Relaxed structures: ScHfPd6

In ScHfPd6, one Sc atom in 4 was replaced by Mn, Y or La. All runs used one cell of 32 atoms, in which the atoms and the lattice relaxed.

Mn substituting for Sc in ScHfPd6 (P63/mmc), 1 in 4, spin-polarized, relaxed in r2SCAN:
{"group": "P-3m1", "cell": {"a": 5.617, "c": 18.349}, "sites": [["Hf", "2d", "1/3", "2/3", 0.1245], ["Hf", "2d", "1/3", "2/3", 0.6255], ["Mn", "1a", 0, 0, 0], ["Pd", "3e", 0, 0.5, 0], ["Pd", "3f", 0, 0.5, 0.5], ["Pd", "6i", 0.0006, 0.5003, 0.7511], ["Pd", "6i", 0.1675, 0.335, 0.8762], ["Pd", "6i", 0.1694, 0.3388, 0.3744], ["Sc", "1b", 0, 0, 0.5], ["Sc", "2c", 0, 0, 0.2494]]}

Mn substituting for Sc in ScHfPd6 (P63/mmc), 1 in 4, spin-polarized, relaxed in PBEsol:
{"group": "P-3m1", "cell": {"a": 5.574, "c": 18.211}, "sites": [["Hf", "2d", "1/3", "2/3", 0.1246], ["Hf", "2d", "1/3", "2/3", 0.6255], ["Mn", "1a", 0, 0, 0], ["Pd", "3e", 0, 0.5, 0], ["Pd", "3f", 0, 0.5, 0.5], ["Pd", "6i", 0.0009, 0.5004, 0.7515], ["Pd", "6i", 0.1673, 0.3347, 0.877], ["Pd", "6i", 0.1696, 0.3391, 0.3742], ["Sc", "1b", 0, 0, 0.5], ["Sc", "2c", 0, 0, 0.2493]]}

Y substituting for Sc in ScHfPd6 (P63/mmc), 1 in 4, relaxed in r2SCAN:
{"group": "P-3m1", "cell": {"a": 5.642, "c": 18.491}, "sites": [["Hf", "2d", "1/3", "2/3", 0.1262], ["Hf", "2d", "1/3", "2/3", 0.6242], ["Pd", "3e", 0, 0.5, 0], ["Pd", "3f", 0, 0.5, 0.5], ["Pd", "6i", 0.0007, 0.5003, 0.2517], ["Pd", "6i", 0.1694, 0.3387, 0.3758], ["Pd", "6i", 0.1709, 0.3418, 0.8721], ["Sc", "1b", 0, 0, 0.5], ["Sc", "2c", 0, 0, 0.2517], ["Y", "1a", 0, 0, 0]]}

Y substituting for Sc in ScHfPd6 (P63/mmc), 1 in 4, relaxed in PBEsol:
{"group": "P-3m1", "cell": {"a": 5.604, "c": 18.35}, "sites": [["Hf", "2d", "1/3", "2/3", 0.1261], ["Hf", "2d", "1/3", "2/3", 0.6243], ["Pd", "3e", 0, 0.5, 0], ["Pd", "3f", 0, 0.5, 0.5], ["Pd", "6i", 0.0006, 0.5003, 0.2515], ["Pd", "6i", 0.1695, 0.339, 0.3758], ["Pd", "6i", 0.171, 0.3419, 0.8723], ["Sc", "1b", 0, 0, 0.5], ["Sc", "2c", 0, 0, 0.2516], ["Y", "1a", 0, 0, 0]]}

La substituting for Sc in ScHfPd6 (P63/mmc), 1 in 4, relaxed in r2SCAN:
{"group": "P-3m1", "cell": {"a": 5.658, "c": 18.566}, "sites": [["Hf", "2d", "1/3", "2/3", 0.1284], ["Hf", "2d", "1/3", "2/3", 0.6233], ["La", "1a", 0, 0, 0], ["Pd", "3e", 0, 0.5, 0], ["Pd", "3f", 0, 0.5, 0.5], ["Pd", "6i", 0.001, 0.5005, 0.253], ["Pd", "6i", 0.1695, 0.3391, 0.3765], ["Pd", "6i", 0.1716, 0.3433, 0.8699], ["Sc", "1b", 0, 0, 0.5], ["Sc", "2c", 0, 0, 0.2539]]}

La substituting for Sc in ScHfPd6 (P63/mmc), 1 in 4, relaxed in PBEsol:
{"group": "P-3m1", "cell": {"a": 5.619, "c": 18.413}, "sites": [["Hf", "2d", "1/3", "2/3", 0.1279], ["Hf", "2d", "1/3", "2/3", 0.6235], ["La", "1a", 0, 0, 0], ["Pd", "3e", 0, 0.5, 0], ["Pd", "3f", 0, 0.5, 0.5], ["Pd", "6i", 0.0009, 0.5005, 0.2526], ["Pd", "6i", 0.1697, 0.3393, 0.3763], ["Pd", "6i", 0.1715, 0.343, 0.8704], ["Sc", "1b", 0, 0, 0.5], ["Sc", "2c", 0, 0, 0.2535]]}
